Relaxed structures from a DFT study of a free-standing (10-11) film of 4 cation layers cut from hexagonal (P-3m1) La2O3; indexed on a 3.9 × 3.9 × 6.1 Å cell, bare

They can include metastable forms, forms that only their symmetry keeps from distorting, and reference structures, such as a clean host or a free molecule. Many lattices were held, and may come from another functional. Learned potentials proposed many of the starting structures, and made any amorphous part.

A film (8 La and 12 O atoms), relaxed in r2SCAN+rVV10:
20
Lattice="3.9274 0 0 1.9637 6.9654 0 0 0 24.8" pbc="T T F"
La 3.887 5.78 6.983
O 1.924 0.982 7.724
O 1.924 6.05 7.919
O 3.887 3.927 8.278
La 3.888 1.432 8.939
La 1.923 4.521 9.826
O 5.851 6.856 10.741
O 1.922 2.286 10.877
O 3.887 4.732 11.085
La 3.887 6.91 12.069
La 3.889 3.032 12.73
O 3.889 5.211 13.715
O 3.89 0.692 13.924
O 1.925 3.087 14.059
La 1.925 5.422 14.974
La 1.923 1.545 15.86
O 3.888 6.015 16.522
O 1.924 3.892 16.88
O 3.887 1.995 17.076
La 3.887 4.162 17.817
